Relaxed structures from a DFT study of a free-standing (211) film of 5 cation layers cut from antipolar orthorhombic (Pbca) ZrO2; indexed on a 10.1 × 5.3 × 5.1 Å cell, in-plane lattice relaxed, with areas as cut, bare

They can include metastable forms, forms that only their symmetry keeps from distorting, and reference structures, such as a clean host or a free molecule. Many lattices were held, and may come from another functional. Learned potentials proposed many of the starting structures, and made any amorphous part.

A film (80 O and 40 Zr atoms), relaxed in r2SCAN+rVV10 with the lattice free:
120
Lattice="7.2249 0.0062 0 0.2581 12.2942 0 0 0 28.4" pbc="T T F"
O 5.146 8.26 7.017
O 4.293 3.283 7.244
O 2.385 9.529 7.208
O 3.254 6.073 7.292
O 6.992 0.184 7.411
O 6.931 5.843 7.456
O 3.565 12.239 7.508
O 1.413 3.156 7.895
Zr 4.956 5.021 8.028
O 6.99 10.012 7.961
Zr 1.613 11.145 8.038
Zr 3.499 8.172 8.134
Zr 3.251 1.887 8.237
Zr 1.605 5.259 8.221
Zr 6.73 7.917 8.157
Zr 5.465 11.388 8.273
Zr 7.08 1.915 8.524
O 1.558 7.331 8.769
O 5.107 1.15 8.867
O 1.515 0.848 9.152
O 6.109 3.749 9.226
O 5.226 6.874 9.171
O 4.299 9.956 9.152
O 3.311 4.773 9.468
O 1.641 10.472 9.946
O 0.741 5.39 10.194
O 6.215 11.572 10.21
O 3.396 2.242 10.347
O 6.977 8.349 10.266
O 3.388 7.988 10.477
O 6.993 1.874 10.64
Zr 1.505 7.196 10.969
O 3.573 12.104 10.993
Zr 5.015 1.012 11.091
Zr 3.383 10.076 11.109
Zr 6.854 3.987 11.191
Zr 5.33 7.343 11.228
Zr 1.68 1.142 11.292
Zr 3.479 4.118 11.387
Zr 7.25 10.238 11.365
O 5.202 5.32 11.478
O 1.54 3.234 11.802
O 5.333 9.465 11.837
O 5.145 2.884 12.085
O 1.74 9.076 12.08
O 2.519 5.878 12.195
O 0.862 11.981 12.215
O 7.073 7.031 12.437
O 5.17 0.191 12.954
O 2.532 1.402 13.214
O 4.363 7.581 13.197
O 7.106 4.357 13.35
O 3.505 10.478 13.265
O 7.14 10.083 13.543
O 3.47 4.004 13.631
O 7.041 1.919 13.952
Zr 5.214 9.324 14.018
Zr 1.529 3.131 14.074
Zr 5.389 3.291 14.245
Zr 3.35 6.089 14.153
Zr 1.874 9.465 14.214
Zr 7.125 12.209 14.186
Zr 7.21 6.248 14.325
Zr 3.527 0.059 14.381
O 1.698 7.46 14.447
O 5.269 5.376 14.768
O 1.86 11.592 14.857
O 1.632 5.022 15.049
O 5.494 11.197 15.135
O 4.377 1.8 15.202
O 6.207 7.979 15.185
O 3.57 9.188 15.445
O 1.667 2.349 15.962
O 6.221 3.503 16.203
O 0.912 9.687 16.184
O 7.001 0.306 16.319
O 3.594 6.495 16.313
O 7.199 6.147 16.596
O 3.666 12.211 16.562
O 3.537 4.06 16.922
Zr 5.26 5.261 17.013
Zr 1.75 11.438 17.035
Zr 7.06 8.239 17.106
Zr 3.41 2.038 17.172
Zr 1.884 5.395 17.207
Zr 3.725 8.366 17.308
Zr 5.617 11.6 17.291
Zr 7.236 2.186 17.43
O 5.425 9.57 17.407
O 1.747 7.506 17.76
O 5.352 1.393 17.922
O 1.764 1.032 18.133
O 5.343 7.137 18.051
O 0.774 3.984 18.205
O 2.783 10.102 18.188
O 7.358 11.202 18.453
O 5.429 4.605 18.931
O 3.515 2.506 19.229
O 2.631 5.63 19.173
O 7.224 8.529 19.247
O 4.699 11.719 19.247
O 3.632 8.229 19.532
O 7.183 2.048 19.63
Zr 1.66 7.462 19.875
Zr 3.532 10.286 20.124
Zr 2.012 1.462 20.243
Zr 7.136 4.119 20.179
Zr 5.487 7.49 20.162
Zr 5.242 1.208 20.266
Zr 3.783 4.356 20.371
Zr 7.383 10.526 20.36
O 2.007 11.661 20.438
O 7.327 6.221 20.504
O 1.809 3.535 20.944
O 5.433 9.433 20.889
O 1.747 9.194 20.987
O 5.486 3.305 21.107
O 4.446 6.094 21.155
O 6.612 12.143 21.19
O 3.595 1.121 21.383
